Relaxed structures from a DFT study of the aqueous cleavage of the P-O bond of PO(OH)2-OSi(OH)3 (a cluster model of phosphosilicate glass) by HF; 3 further explicit waters

They can include metastable forms and fragments. Learned potentials proposed many of the starting structures.

The reactants' complex (1 F, 12 H, 10 O, 1 P and 1 Si atoms, singlet), relaxed in B3LYP-D4 in a continuum of water:
25
pbc="F F F"
O -0.611 2.015 -0.216
P -1.847 1.22 0.101
O -3.076 1.74 -0.771
O -2.352 1.236 1.521
O -1.644 -0.29 -0.329
Si -0.683 -1.355 -1.156
O 0.176 -0.597 -2.303
O 0.226 -2.153 -0.073
O -1.649 -2.382 -1.972
F -1.246 0.094 3.301
O 2.69 0.252 -1.605
O 1.659 1.307 0.571
O 1.011 -0.698 2.086
H -2.875 1.87 -1.714
H -1.73 0.59 2.526
H 1.092 -0.294 -2.097
H 0.531 -1.681 0.742
H -2.334 -2.869 -1.491
H 3.326 -0.467 -1.458
H 3.132 0.874 -2.205
H 2.122 0.92 -0.237
H 0.716 1.634 0.247
H 1.477 0.535 1.208
H 0.223 -0.447 2.624
H 1.667 -1.056 2.705

The products' complex (1 F, 12 H, 10 O, 1 P and 1 Si atoms, singlet), relaxed in B3LYP-D4 in a continuum of water:
25
pbc="F F F"
O -2.002 -0.406 1.396
P -0.858 -0.106 2.304
O 0.102 -1.185 2.689
O -0.041 1.161 1.8
O -1.438 -0.296 -1.176
Si -0.78 1.098 -1.709
O 0.803 0.961 -2.054
O -1.431 1.581 -3.123
O -1.043 2.172 -0.473
F -1.475 0.434 3.669
O 1.647 -1.947 0.789
O 0.158 -2.544 -1.185
O 2.271 0.524 0.238
H 1.027 -1.727 1.578
H -0.478 1.666 1.059
H 1.417 0.813 -1.296
H -2.395 1.634 -3.206
H -0.813 3.105 -0.612
H -1.725 -0.356 -0.218
H 2.029 -1.047 0.529
H 1.04 -2.238 0
H -0.471 -1.786 -1.256
H -0.393 -3.33 -1.038
H 1.692 0.92 0.922
H 3.156 0.898 0.374

An intermediate (1 F, 12 H, 10 O, 1 P and 1 Si atoms, singlet), relaxed in B3LYP-D4 in a continuum of water:
25
pbc="F F F"
O 1.904 -0.174 -1.206
P 0.825 -1.296 -0.78
O 1.148 -2.278 0.425
O -0.425 -1.562 -1.709
O 0.031 -0.207 0.167
Si -0.201 1.17 0.983
O 0.675 2.437 0.467
O -1.817 1.426 0.748
O 0.162 0.981 2.559
F 1.678 -2.394 -1.762
O -2.664 -0.259 -1.269
O 0.998 2.371 -2.211
O 0.318 -1.719 2.936
H 0.798 -1.997 1.314
H -1.254 -1.028 -1.491
H 0.745 2.558 -0.516
H -2.221 2.257 1.037
H 0.201 0.044 2.867
H 2.596 -0.531 -1.789
H -2.924 0.238 -2.061
H -2.494 0.422 -0.579
H 1.308 1.448 -2.132
H 0.177 2.318 -2.726
H 0.959 -2.071 3.575
H -0.523 -2.155 3.152

An intermediate (1 F, 12 H, 10 O, 1 P and 1 Si atoms, singlet), relaxed in B3LYP-D4 in a continuum of water:
25
pbc="F F F"
O 1.535 0.345 0.391
P 0.922 -0.513 1.493
O 1.272 -0.248 3.042
O 0.01 -1.807 1.124
O -0.537 0.426 1.684
Si -1.174 1.652 0.828
O 0.014 2.593 0.217
O -2.214 2.511 1.748
O -2.057 1.124 -0.46
F 2.216 -1.605 1.509
O -0.804 0.564 -2.842
O 1.354 -0.516 -1.979
O 0.677 -2.938 -1.379
H 0.632 0.368 3.436
H -0.931 -1.566 1.09
H 0.828 2.047 0.129
H -1.928 2.816 2.622
H -2.832 0.562 -0.308
H 0.452 -2.739 -0.444
H -0.657 1.397 -3.318
H -1.302 0.81 -2.025
H 0.51 -0.069 -2.361
H 1.473 -0.14 -1.019
H 1.13 -1.502 -1.839
H 1.412 -3.571 -1.338
